Relaxed structures from a DFT study of these cases:
- isopropoxodimethylaluminium adsorbed on a full inhibitor layer of bis(dimethylamino)dimethylsilane (bound by SiMe2(NMe2)2 + H* → SiC4H12N* + C2H7N; 2.1 per nm²) on amorphous SiO2 with 4.1 OH per nm²
- the reaction O-H* + AlMe2(OiPr) → O-AlMe2* + iPrOH (AlMe2(OiPr) = isopropoxodimethylaluminium) at a full inhibitor layer of bis(dimethylamino)dimethylsilane (bound by SiMe2(NMe2)2 + H* → SiC4H12N* + C2H7N; 2.1 per nm²) on amorphous SiO2 with 4.1 OH per nm²
- the reaction O-H* + AlMe2(OiPr) → O-AlMe(OiPr)* + CH4 (AlMe2(OiPr) = isopropoxodimethylaluminium) at a full inhibitor layer of bis(dimethylamino)dimethylsilane (bound by SiMe2(NMe2)2 + H* → SiC4H12N* + C2H7N; 2.1 per nm²) on amorphous SiO2 with 4.1 OH per nm²
- the reaction O-[C4H12NSi]* + AlMe2(OiPr) → O-AlMe(OiPr)* + [C4H12NSi]Me (AlMe2(OiPr) = isopropoxodimethylaluminium) at a full inhibitor layer of bis(dimethylamino)dimethylsilane (bound by SiMe2(NMe2)2 + H* → SiC4H12N* + C2H7N; 2.1 per nm²) on amorphous SiO2 with 4.1 OH per nm²
- isopropoxodimethylaluminium adsorbed on a full inhibitor layer of bis(dimethylamino)dimethylsilane (bound by SiMe2(NMe2)2 + H* → SiC4H12N* + C2H7N; 2.1 per nm²), less one molecule per cell, on amorphous SiO2 with 4.1 OH per nm²
- the reaction O-H* + AlMe2(OiPr) → O-AlMe2* + iPrOH (AlMe2(OiPr) = isopropoxodimethylaluminium) at a full inhibitor layer of bis(dimethylamino)dimethylsilane (bound by SiMe2(NMe2)2 + H* → SiC4H12N* + C2H7N; 2.1 per nm²), less one molecule per cell, on amorphous SiO2 with 4.1 OH per nm²
- the reaction O-H* + AlMe2(OiPr) → O-AlMe(OiPr)* + CH4 (AlMe2(OiPr) = isopropoxodimethylaluminium) at a full inhibitor layer of bis(dimethylamino)dimethylsilane (bound by SiMe2(NMe2)2 + H* → SiC4H12N* + C2H7N; 2.1 per nm²), less one molecule per cell, on amorphous SiO2 with 4.1 OH per nm²
- the reaction O-[C4H12NSi]* + AlMe2(OiPr) → O-AlMe(OiPr)* + [C4H12NSi]Me (AlMe2(OiPr) = isopropoxodimethylaluminium) at a full inhibitor layer of bis(dimethylamino)dimethylsilane (bound by SiMe2(NMe2)2 + H* → SiC4H12N* + C2H7N; 2.1 per nm²), less one molecule per cell, on amorphous SiO2 with 4.1 OH per nm²

They can include metastable forms and reference structures, such as a clean host or a free molecule. Learned potentials proposed many of the starting structures, and made any amorphous part.

A slab (AlC17H58N3O61Si32), relaxed in r2SCAN+rVV10 with the first 34 atoms held:
172
Lattice="12.0481 0 0 -0.1842 12.0409 0 0 0 30" pbc="T T F"
H 6.495 8.504 6
H 1.397 2.37 6.221
H 5.891 4.253 6.189
H 11.44 11.547 6.236
O 0.269 11.591 6.618
O 0.771 2.226 6.933
O 8.161 3.645 7.092
H 10.633 4.226 7.212
Si 6.606 3.958 7.436
Si 6.571 8.685 7.449
Si 0.771 0.764 7.654
O 7.192 10.182 7.744
H 2.94 4.14 7.884
Si 9.444 3.98 8.027
O 5.941 2.668 8.148
O 7.549 7.546 8.092
O 5.076 8.57 8.086
O 2.237 0.405 8.21
O 6.488 5.182 8.481
O 9.145 0.083 8.704
O 11.695 0.874 8.784
O 9.067 5.368 8.81
O 3.884 10.753 8.875
O 9.703 2.679 8.951
Si 7.654 6.183 8.968
Si 7.948 10.878 9.001
Si 3.326 0.06 9.346
Si 10.2 1.178 9.301
Si 4.285 9.267 9.312
O 8.806 9.659 9.647
O 2.968 8.441 9.835
O 6.863 11.426 10.101
O 5.329 9.28 10.562
O 2.308 11.819 10.685
Si 3.007 4.294 9.336
O 3.006 5.89 9.473
O 4.473 1.163 9.661
Si 5.365 2.515 9.667
O 4.377 3.742 9.991
O 1.796 3.605 10.171
O 7.297 6.47 10.511
Si 2.852 7.025 10.58
O 6.536 2.629 10.798
O 10.352 1.098 10.903
Si 9.192 9.47 11.212
O 1.42 6.803 11.307
O 10.681 10.003 11.443
O 11.734 3.255 11.598
O 4.14 7.036 11.582
Si 1.3 3.315 11.691
O 9.009 7.961 11.736
Si 7.102 11.488 11.707
O 9.049 3.157 11.819
Si 4.982 8.4 11.917
O 7.974 0.853 12.013
Si 10.459 2.334 11.96
Si 7.608 2.422 12.003
Si 7.67 7.068 11.956
Si 2.008 0.299 12.132
O 8.16 10.341 12.108
O 1.988 1.932 12.23
O 0.31 11.849 12.319
O 6.411 7.949 12.526
O 1.688 4.58 12.667
Si 11.45 10.594 12.732
O 5.864 11.348 12.742
Si 1.156 6.124 12.761
O 3.998 9.257 12.865
O 7.982 5.9 13.004
O 0.354 9.372 13.194
O 11.678 6.163 13.316
O 2.736 11.613 13.261
O 10.752 1.76 13.436
O 7.056 2.711 13.501
H 4.82 5.82 13.587
O 1.916 7.157 13.78
O 10.372 11.162 13.818
Si 3.363 10.28 13.951
H 5.118 4.16 14.094
Si 1.139 8.508 14.317
H 7.887 10.195 14.341
C 4.745 5.13 14.43
Si 5.936 11.296 14.398
Si 10.283 0.611 14.468
Si 8.496 5.758 14.537
O 8.716 0.895 14.741
H 3.681 5.029 14.657
O 9.205 4.329 14.763
Si 11.23 6.59 14.843
O 9.646 6.888 14.816
Si 7.385 1.819 14.851
O 2.291 9.482 14.877
O 7.11 10.308 14.9
O 4.539 10.716 14.948
O 6.181 0.752 14.996
O -0.018 7.952 15.305
H 8.761 3.775 15.436
O 7.276 6.014 15.549
O 11.092 0.685 15.85
O 11.641 5.446 15.882
Si 5.686 5.772 15.885
H 1.66 0.743 16.017
O 7.523 2.773 16.135
H 4.108 7.674 16.071
H 10.212 9.545 16.219
H 1.606 3.245 16.299
H 4.14 3.321 16.338
H 5.774 8.178 16.33
H 6.79 3.443 16.443
C 5.049 7.389 16.545
H 2.658 11.557 16.503
H 2.479 6.111 16.579
C 1.939 0.049 16.81
H 0.015 2.707 16.8
H 8.913 10.598 16.795
C 9.928 10.247 17.004
C 0.866 3.319 17.102
N 5.751 4.462 17.075
N 0.682 11.139 17.053
Si 11.098 11.685 17.133
C 4.573 3.617 17.293
Si 0.403 5.087 17.264
C 1.837 6.234 17.456
H 9.84 6.587 17.501
H 1.544 7.283 17.5
H 9.779 4.145 17.616
H 4.877 7.375 17.624
H 1.961 9.568 17.59
H 2.199 0.637 17.706
H 4.873 2.706 17.821
H 3.802 4.115 17.893
H 1.302 2.928 18.019
H 9.882 9.7 17.95
C 1.094 10.106 17.988
H 0.289 9.385 18.142
H 7.26 5.447 18.163
H 11.229 7.467 18.179
C 6.39 4.815 18.348
H 2.413 5.994 18.35
C 10.518 6.661 18.356
H 9.899 1.038 18.648
C 10.238 4.278 18.602
N 11.239 5.38 18.578
C 10.9 0.599 18.685
H 11.622 1.399 18.856
H 10.721 3.353 18.905
H 6.726 3.908 18.86
H 5.704 5.35 19.015
H 1.377 10.507 18.974
H 9.932 6.906 19.245
H 9.461 4.515 19.329
H 10.754 11.975 19.552
H 2.937 2.235 19.668
H 1.412 7.696 19.9
O 1.29 4.283 20.107
H 1.419 1.649 20.371
Al 0.062 5.488 20.424
H 3.934 4.425 20.483
C 2.345 2.187 20.586
C 0.7 7.343 20.652
H -0.112 8.077 20.696
C 2.042 3.594 21.08
H 2.909 1.617 21.327
C 3.326 4.355 21.389
H 10.438 3.881 21.633
H 1.216 7.42 21.617
C 10.727 4.934 21.715
H 3.102 5.368 21.728
H 9.805 5.524 21.652
H 1.458 3.507 22.013
H 3.913 3.853 22.161
H 11.094 5.076 22.737

A slab (AlC17H58N3O61Si32), relaxed in r2SCAN+rVV10 with the first 34 atoms held:
172
Lattice="12.0481 0 0 -0.1842 12.0409 0 0 0 30" pbc="T T F"
H 6.495 8.504 6
H 1.397 2.37 6.221
H 5.891 4.253 6.189
H 11.44 11.547 6.236
O 0.269 11.591 6.618
O 0.771 2.226 6.933
O 8.161 3.645 7.092
H 10.633 4.226 7.212
Si 6.606 3.958 7.436
Si 6.571 8.685 7.449
Si 0.771 0.764 7.654
O 7.192 10.182 7.744
H 2.94 4.14 7.884
Si 9.444 3.98 8.027
O 5.941 2.668 8.148
O 7.549 7.546 8.092
O 5.076 8.57 8.086
O 2.237 0.405 8.21
O 6.488 5.182 8.481
O 9.145 0.083 8.704
O 11.695 0.874 8.784
O 9.067 5.368 8.81
O 3.884 10.753 8.875
O 9.703 2.679 8.951
Si 7.654 6.183 8.968
Si 7.948 10.878 9.001
Si 3.326 0.06 9.346
Si 10.2 1.178 9.301
Si 4.285 9.267 9.312
O 8.806 9.659 9.647
O 2.968 8.441 9.835
O 6.863 11.426 10.101
O 5.329 9.28 10.562
O 2.308 11.819 10.685
Si 3.008 4.294 9.335
O 3.014 5.89 9.473
O 4.475 1.161 9.662
Si 5.367 2.514 9.667
O 4.377 3.74 9.992
O 1.794 3.605 10.165
O 7.3 6.468 10.513
Si 2.851 7.024 10.579
O 6.542 2.633 10.793
O 10.357 1.1 10.903
Si 9.185 9.472 11.215
O 1.416 6.793 11.301
O 10.672 10.011 11.445
O 11.741 3.255 11.606
O 4.135 7.041 11.586
Si 1.307 3.313 11.687
O 9.006 7.963 11.74
Si 7.097 11.494 11.706
O 9.058 3.156 11.822
Si 4.98 8.403 11.919
O 7.976 0.857 12.008
Si 10.467 2.33 11.967
Si 7.613 2.426 11.998
Si 7.669 7.067 11.959
Si 2.007 0.301 12.129
O 8.149 10.342 12.111
O 1.996 1.932 12.224
O 0.309 11.852 12.309
O 6.41 7.95 12.527
O 1.714 4.574 12.66
Si 11.451 10.599 12.728
O 5.855 11.368 12.738
Si 1.174 6.111 12.759
O 4.005 9.264 12.875
O 7.978 5.904 13.014
O 0.364 9.372 13.172
O 11.708 6.129 13.346
O 2.732 11.617 13.261
O 10.764 1.751 13.44
O 7.055 2.719 13.493
H 4.823 5.965 13.696
O 1.94 7.16 13.758
O 10.394 11.163 13.833
Si 3.363 10.29 13.956
H 5.147 4.287 14.116
Si 1.154 8.504 14.286
H 7.841 10.167 14.279
Si 5.927 11.314 14.395
Si 10.29 0.611 14.484
C 4.767 5.236 14.506
Si 8.53 5.745 14.532
O 8.714 0.895 14.725
O 9.259 4.317 14.714
H 3.709 5.107 14.741
Si 7.392 1.83 14.842
O 9.667 6.887 14.804
Si 11.248 6.586 14.861
O 2.28 9.495 14.873
O 7.099 10.313 14.876
O 6.185 0.766 14.999
O 4.529 10.742 14.954
O 0.002 7.96 15.286
H 8.862 3.774 15.421
O 7.346 5.968 15.587
O 11.068 0.689 15.883
O 11.639 5.478 15.95
Si 5.756 5.8 15.963
H 5.644 8.227 16.001
O 7.546 2.781 16.127
H 4.13 3.397 16.364
H 6.818 3.445 16.442
H 2.464 6.183 16.351
H 10.466 9.666 16.359
H 1.498 3.204 16.48
H 8.892 10.441 16.514
C 5.269 7.443 16.666
H 4.194 7.579 16.775
H 0.684 10.259 16.801
C 9.864 10.314 16.998
H 11.975 2.825 17.141
N 5.783 4.464 17.119
H 1.958 11.421 17.182
C 0.827 3.416 17.318
C 4.59 3.637 17.322
Si 0.464 5.22 17.323
C 1.941 6.33 17.3
H 1.674 7.386 17.367
Si 10.657 11.958 17.357
H 9.953 6.836 17.539
H 5.732 7.609 17.642
C 1.107 10.865 17.602
H 4.877 2.695 17.801
H 8.746 1.073 17.861
H 9.693 9.79 17.942
H 3.845 4.126 17.96
H 9.87 4.389 17.974
H 11.402 7.75 18.019
H 2.619 6.098 18.12
H 1.301 3.096 18.243
H 7.325 5.381 18.22
N 0.1 11.747 18.157
C 10.69 6.988 18.334
C 9.701 0.965 18.38
C 6.46 4.738 18.391
H 1.497 10.182 18.368
H 10.091 1.968 18.544
N 11.396 5.723 18.662
H 6.814 3.802 18.834
C 10.387 4.661 18.903
H 1.659 1.021 19.078
H 5.794 5.228 19.111
H 10.17 7.351 19.224
C 0.754 0.44 19.31
H 10.883 3.784 19.316
H 9.51 0.511 19.355
H 9.653 5.015 19.627
H -0.005 1.136 19.667
H 1.952 7.981 19.689
H 3.033 3.415 20.115
O 1.463 4.699 20.092
H 0.822 11.799 20.133
H 0.386 8.615 20.187
Al 0.362 6.013 20.417
C 1.127 7.833 20.391
H 3.832 5.743 20.588
C 2.484 4.066 20.816
C 3.466 5.086 21.38
H 1.527 8.059 21.386
H 1.206 2.462 21.49
C 11.084 5.723 21.847
H 10.203 6.372 21.771
C 1.905 3.185 21.914
H 4.321 4.598 21.855
H 10.72 4.694 21.923
H 2.972 5.711 22.13
H 2.691 2.638 22.44
H 1.363 3.795 22.641
H 11.539 5.963 22.815

A slab (AlC17H58N3O61Si32), relaxed in r2SCAN+rVV10 with the first 34 atoms held:
172
Lattice="12.0481 0 0 -0.1842 12.0409 0 0 0 30" pbc="T T F"
H 6.495 8.504 6
H 1.397 2.37 6.221
H 5.891 4.253 6.189
H 11.44 11.547 6.236
O 0.269 11.591 6.618
O 0.771 2.226 6.933
O 8.161 3.645 7.092
H 10.633 4.226 7.212
Si 6.606 3.958 7.436
Si 6.571 8.685 7.449
Si 0.771 0.764 7.654
O 7.192 10.182 7.744
H 2.94 4.14 7.884
Si 9.444 3.98 8.027
O 5.941 2.668 8.148
O 7.549 7.546 8.092
O 5.076 8.57 8.086
O 2.237 0.405 8.21
O 6.488 5.182 8.481
O 9.145 0.083 8.704
O 11.695 0.874 8.784
O 9.067 5.368 8.81
O 3.884 10.753 8.875
O 9.703 2.679 8.951
Si 7.654 6.183 8.968
Si 7.948 10.878 9.001
Si 3.326 0.06 9.346
Si 10.2 1.178 9.301
Si 4.285 9.267 9.312
O 8.806 9.659 9.647
O 2.968 8.441 9.835
O 6.863 11.426 10.101
O 5.329 9.28 10.562
O 2.308 11.819 10.685
Si 3.006 4.293 9.335
O 3.002 5.89 9.47
O 4.473 1.163 9.661
Si 5.366 2.515 9.668
O 4.377 3.743 9.99
O 1.795 3.6 10.169
O 7.297 6.471 10.511
Si 2.853 7.024 10.579
O 6.537 2.63 10.799
O 10.353 1.098 10.904
Si 9.191 9.468 11.214
O 1.421 6.802 11.306
O 10.681 10 11.445
O 11.735 3.254 11.6
O 4.144 7.033 11.577
Si 1.301 3.312 11.69
O 9.008 7.958 11.739
Si 7.1 11.488 11.707
O 9.049 3.156 11.824
Si 4.98 8.399 11.915
O 7.971 0.854 12.013
Si 10.459 2.333 11.962
Si 7.607 2.423 12.005
Si 7.667 7.067 11.957
Si 2.008 0.296 12.134
O 8.159 10.342 12.108
O 1.988 1.929 12.232
O 0.311 11.843 12.321
O 6.409 7.953 12.526
O 1.695 4.578 12.662
Si 11.451 10.589 12.736
O 5.86 11.349 12.741
Si 1.162 6.12 12.759
O 3.993 9.253 12.862
O 7.968 5.899 13.009
O 0.353 9.366 13.201
O 11.684 6.15 13.315
O 2.738 11.609 13.262
O 10.755 1.756 13.436
O 7.05 2.712 13.502
H 4.76 5.964 13.74
O 1.921 7.155 13.776
O 10.373 11.158 13.822
Si 3.363 10.275 13.952
H 5.084 4.281 14.141
Si 1.141 8.501 14.32
H 7.891 10.203 14.338
Si 5.937 11.295 14.397
Si 10.281 0.609 14.468
C 4.713 5.228 14.544
Si 8.502 5.745 14.534
O 8.712 0.891 14.731
O 9.219 4.314 14.733
Si 7.384 1.817 14.848
H 3.657 5.101 14.794
Si 11.232 6.579 14.84
O 9.649 6.879 14.805
O 2.293 9.476 14.879
O 7.111 10.307 14.894
O 4.542 10.709 14.947
O 6.178 0.751 14.996
O -0.014 7.939 15.306
H 8.801 3.767 15.426
O 7.305 5.983 15.574
O 11.083 0.686 15.856
O 11.631 5.431 15.88
H 1.648 0.751 16.04
Si 5.728 5.783 15.988
H 5.286 8.185 15.982
O 7.538 2.761 16.139
H 10.199 9.538 16.201
H 1.629 3.248 16.307
H 4.128 3.364 16.407
H 6.81 3.423 16.462
H 2.438 6.16 16.537
H 2.651 11.557 16.5
C 5.228 7.399 16.741
C 1.93 0.041 16.819
H 0.044 2.694 16.816
H 8.902 10.591 16.783
C 9.916 10.236 16.991
N 0.675 11.122 17.04
C 0.888 3.319 17.111
N 5.787 4.44 17.137
Si 11.091 11.671 17.128
H 4.221 7.404 17.157
Si 0.403 5.084 17.26
C 4.594 3.616 17.36
C 1.822 6.251 17.437
H 9.801 6.514 17.498
H 1.508 7.292 17.514
H 5.927 7.678 17.534
H 1.967 9.563 17.578
H 2.186 0.61 17.728
H 9.813 4.062 17.665
H 4.886 2.68 17.847
H 9.869 9.684 17.934
H 1.332 2.943 18.031
H 3.851 4.111 17.998
C 1.082 10.08 17.968
H 11.171 7.445 18.144
H 0.286 9.344 18.091
H 7.356 5.344 18.208
H 2.426 6 18.311
C 10.485 6.622 18.345
C 6.468 4.739 18.403
H 9.916 1.044 18.646
C 10.28 4.235 18.642
N 11.245 5.367 18.582
C 10.903 0.576 18.688
H 11.647 1.353 18.871
H 6.787 3.808 18.882
H 10.797 3.333 18.961
H 1.34 10.468 18.967
H 5.819 5.282 19.1
H 9.902 6.869 19.237
H 9.504 4.464 19.373
H 10.731 11.944 19.55
H 2.994 2.29 19.693
H 1.412 7.745 19.851
O 1.335 4.336 20.114
H 1.449 1.695 20.329
Al 0.091 5.53 20.419
C 2.368 2.226 20.588
H 3.963 4.47 20.587
C 0.699 7.399 20.604
H -0.124 8.123 20.625
C 2.051 3.624 21.099
H 2.903 1.64 21.339
C 3.324 4.376 21.47
H 1.206 7.503 21.572
H 10.523 3.917 21.695
C 10.781 4.98 21.74
H 9.843 5.541 21.663
H 3.088 5.381 21.827
H 1.433 3.52 22.009
H 3.885 3.854 22.249
H 11.153 5.168 22.753

A slab (C12H45N3O60Si32), relaxed in r2SCAN+rVV10 with the first 34 atoms held:
152
Lattice="12.0481 0 0 -0.1842 12.0409 0 0 0 27.5" pbc="T T F"
H 6.495 8.504 6
H 1.397 2.37 6.221
H 5.891 4.253 6.189
H 11.44 11.547 6.235
O 0.269 11.591 6.618
O 0.771 2.226 6.933
O 8.161 3.645 7.092
H 10.633 4.226 7.212
Si 6.606 3.958 7.436
Si 6.571 8.685 7.449
Si 0.771 0.764 7.654
O 7.192 10.182 7.743
H 2.94 4.14 7.884
Si 9.444 3.98 8.027
O 5.941 2.668 8.148
O 7.549 7.546 8.092
O 5.076 8.57 8.086
O 2.237 0.405 8.21
O 6.488 5.182 8.481
O 9.145 0.083 8.704
O 11.695 0.874 8.784
O 9.067 5.368 8.81
O 3.884 10.753 8.875
O 9.703 2.679 8.951
Si 7.654 6.183 8.968
Si 7.948 10.878 9
Si 3.326 0.06 9.347
Si 10.2 1.178 9.301
Si 4.285 9.267 9.312
O 8.806 9.659 9.647
O 2.968 8.441 9.835
O 6.863 11.426 10.101
O 5.329 9.28 10.562
O 2.308 11.819 10.685
Si 3.019 4.295 9.327
O 3.061 5.893 9.441
O 4.473 1.158 9.658
Si 5.364 2.509 9.662
O 4.376 3.731 9.994
O 1.795 3.621 10.152
O 7.302 6.457 10.52
Si 2.871 7.014 10.553
O 6.542 2.626 10.773
O 10.346 1.101 10.905
O 1.415 6.769 11.223
Si 9.187 9.468 11.217
O 10.675 9.995 11.479
O 11.723 3.281 11.557
O 4.135 7.036 11.584
Si 1.291 3.319 11.665
O 9.004 7.952 11.737
Si 7.101 11.48 11.72
O 9.033 3.169 11.784
Si 10.448 2.362 11.932
Si 4.97 8.406 11.917
O 7.942 0.863 12.042
Si 7.593 2.435 11.991
Si 7.659 7.075 11.962
Si 1.987 0.294 12.125
O 8.166 10.346 12.093
O 1.956 1.929 12.208
O 0.299 11.827 12.319
O 6.401 7.959 12.525
O 1.691 4.58 12.643
Si 1.166 6.125 12.688
Si 11.395 10.623 12.778
O 5.879 11.301 12.771
O 3.98 9.259 12.865
O 7.944 5.928 13.053
O 11.686 6.177 13.24
O 0.231 9.387 13.343
O 2.706 11.61 13.264
O 10.749 1.837 13.425
O 7.022 2.794 13.464
O 1.925 7.192 13.669
O 10.339 11.266 13.833
Si 3.348 10.285 13.95
H 4.988 6.642 14.209
Si 1.136 8.476 14.319
Si 5.939 11.301 14.431
Si 10.238 0.711 14.469
Si 8.553 5.697 14.528
O 9.195 4.206 14.624
O 8.692 1.054 14.766
Si 7.316 1.921 14.828
Si 11.298 6.491 14.805
O 6.179 0.781 14.945
O 9.714 6.799 14.851
O 2.275 9.473 14.883
H 10.083 4.144 15.004
O 7.124 10.387 15.02
O 4.511 10.734 14.95
H 4.258 5.409 15.224
C 4.673 6.421 15.23
O 0.098 7.774 15.36
H 6.884 9.51 15.406
H 3.867 7.108 15.486
O 11.635 5.179 15.671
O 7.421 5.812 15.662
O 11.054 0.835 15.852
H 2.226 3.889 16.018
H 7.558 3.704 16.118
O 7.16 2.828 16.153
H 10.143 9.961 16.167
H 1.082 2.581 16.316
Si 6.116 6.515 16.376
H 11.844 9.978 16.62
N 6.534 8.188 16.714
C 1.528 3.478 16.751
H 1.416 11.927 16.777
H 8.617 7.875 16.872
H 4.517 8.801 16.92
C 10.844 10.27 16.945
Si 0.183 4.68 17.158
Si 10.948 0.046 17.313
H 2.123 7.419 17.288
H 10.401 3.092 17.369
H 2.769 5.771 17.412
C 7.813 8.38 17.408
C 5.475 8.917 17.425
H 8.049 9.447 17.439
H 5.71 9.985 17.438
H 8.524 0.14 17.489
H 2.093 3.179 17.635
H 5.612 4.528 17.74
C 1.576 0.124 17.842
H 10.621 9.696 17.849
C 2.129 6.504 17.901
H 2.303 0.925 18.012
C 10.739 3.937 17.973
H 9.91 4.648 18.029
C 5.85 5.573 17.957
N 0.794 5.975 18.094
C 9.339 0.442 18.155
H 11.889 7.862 18.184
N 0.247 0.54 18.251
H 9.191 1.498 18.384
H 7.784 8.012 18.445
H 1.738 11.278 18.394
H 5.032 5.989 18.547
H 5.373 8.58 18.467
H 6.749 5.583 18.579
C -0.074 6.93 18.757
H 10.973 6.518 18.891
H 2.583 6.759 18.867
H 10.946 3.571 18.979
H 9.05 11.911 19.081
C 0.198 1.017 19.612
H 0.825 1.911 19.736
H 0.32 7.182 19.75
H 11.228 1.284 19.893
H 0.559 0.26 20.326

A slab (AlC17H58N3O61Si32), relaxed in r2SCAN+rVV10 with the first 34 atoms held:
172
Lattice="12.0481 0 0 -0.1842 12.0409 0 0 0 30" pbc="T T F"
H 6.495 8.504 6
H 1.397 2.37 6.221
H 5.891 4.253 6.189
H 11.44 11.547 6.236
O 0.269 11.591 6.618
O 0.771 2.226 6.933
O 8.161 3.645 7.092
H 10.633 4.226 7.212
Si 6.606 3.958 7.436
Si 6.571 8.685 7.449
Si 0.771 0.764 7.654
O 7.192 10.182 7.744
H 2.94 4.14 7.884
Si 9.444 3.98 8.027
O 5.941 2.668 8.148
O 7.549 7.546 8.092
O 5.076 8.57 8.086
O 2.237 0.405 8.21
O 6.488 5.182 8.481
O 9.145 0.083 8.704
O 11.695 0.874 8.784
O 9.067 5.368 8.81
O 3.884 10.753 8.875
O 9.703 2.679 8.951
Si 7.654 6.183 8.968
Si 7.948 10.878 9.001
Si 3.326 0.06 9.346
Si 10.2 1.178 9.301
Si 4.285 9.267 9.312
O 8.806 9.659 9.647
O 2.968 8.441 9.835
O 6.863 11.426 10.101
O 5.329 9.28 10.562
O 2.308 11.819 10.685
Si 2.999 4.292 9.324
O 2.997 5.886 9.463
O 4.47 1.163 9.661
Si 5.354 2.519 9.659
O 4.363 3.74 9.99
O 1.776 3.577 10.118
O 7.346 6.422 10.544
Si 2.834 7.023 10.567
O 6.535 2.65 10.77
O 10.333 1.1 10.91
O 1.371 6.805 11.244
Si 9.208 9.48 11.212
O 10.696 10.018 11.467
Si 1.293 3.318 11.644
O 11.725 3.268 11.573
O 4.115 7.026 11.579
O 9.015 7.97 11.733
Si 7.109 11.475 11.713
O 9.036 3.177 11.785
Si 10.443 2.357 11.94
Si 4.967 8.39 11.905
Si 7.587 2.459 11.984
Si 7.684 7.074 11.985
Si 1.997 0.305 12.125
O 7.894 0.878 12.065
O 8.208 10.379 12.089
O 1.966 1.939 12.21
O 0.313 11.84 12.357
O 6.397 7.943 12.504
O 1.719 4.598 12.579
Si 1.164 6.131 12.71
O 5.89 11.218 12.743
O 3.961 9.261 12.826
Si 11.393 10.633 12.788
O 8.026 6.01 13.156
O 2.75 11.642 13.246
O 10.701 1.846 13.447
O 11.732 6.084 13.38
O 0.208 9.385 13.353
O 7.048 2.85 13.464
O 1.933 7.215 13.66
O 10.316 11.28 13.827
Si 3.352 10.293 13.915
Si 1.148 8.498 14.325
Si 5.934 11.265 14.393
Si 10.193 0.71 14.484
Si 8.374 6.197 14.741
H 4.319 7.801 14.744
O 6.087 0.779 14.806
O 8.647 1.073 14.79
Si 7.242 1.897 14.785
H 4.538 6.073 14.923
Si 11.344 6.501 14.925
O 9.804 6.927 14.929
O 2.278 9.512 14.854
O 4.523 10.689 14.931
H 1.749 3.292 15.001
H 2.67 4.793 15.043
O 7.124 10.409 15.043
O 7.272 7.156 15.403
O 0.158 7.812 15.401
O 8.541 4.804 15.547
C 4.453 7.012 15.48
H 7.802 4.153 15.624
H 1.512 1.072 15.678
C 2.205 4.029 15.665
H 6.816 9.804 15.769
O 11.006 0.805 15.876
O 11.673 5.314 15.961
H 10.688 9.624 15.979
O 7.033 2.822 16.077
H 3.549 6.959 16.089
H 2.677 12.039 16.078
H 2.998 3.516 16.216
Si 6.01 7.23 16.432
C 1.977 0.5 16.481
H 9.251 10.358 16.672
Si 0.921 4.727 16.802
C 10.317 10.178 16.838
H 4.095 9.239 17.016
N 0.86 11.577 17.019
Si 11.205 11.789 17.09
H 2.337 1.209 17.245
N 6.14 8.804 17.181
H 5.901 4.945 17.341
H 8.303 0.143 17.397
H 11.593 2.761 17.4
H 8.757 4.009 17.419
H 2.217 10.077 17.59
C 6.213 5.917 17.725
N 1.59 6.038 17.712
H 8.137 8.429 17.727
C 4.903 9.346 17.736
H 10.409 9.535 17.719
H 6.424 11.923 17.743
Al 6.942 2.338 17.779
C 0.262 3.399 17.919
H 3.478 5.133 17.877
H 11.871 7.167 17.879
C 7.482 0.479 18.031
H 7.255 5.836 18.028
H 5.012 10.412 17.955
C 1.454 10.729 18.03
H 4.438 2.763 18.06
C 7.239 8.886 18.147
O 8.383 3.541 18.193
H 1.078 2.766 18.274
C 2.813 5.782 18.445
C 0.722 6.935 18.45
H 7.467 9.93 18.372
H 10.105 5.492 18.463
H 0.697 10.088 18.488
H 9.99 1.109 18.632
H 5.617 6.125 18.617
H 3.343 6.725 18.629
H 1.244 7.879 18.637
C 10.856 0.456 18.746
H 4.616 8.844 18.674
C 5.29 2.778 18.751
H 11.832 3.83 18.799
H 1.93 11.314 18.834
H 7.716 0.206 19.064
H 6.991 8.377 19.092
H 11.656 1.022 19.225
H 5.254 3.736 19.271
C 9.103 3.841 19.433
H 2.634 5.308 19.426
C 9.578 5.276 19.395
H 0.424 6.524 19.43
H 10.376 11.689 19.42
H 5.091 1.997 19.493
H 9.958 3.163 19.456
H 8.744 5.971 19.499
H 10.275 5.45 20.216
H 7.844 2.503 20.57
C 8.177 3.542 20.586
H 7.302 4.192 20.559
H 8.71 3.709 21.523
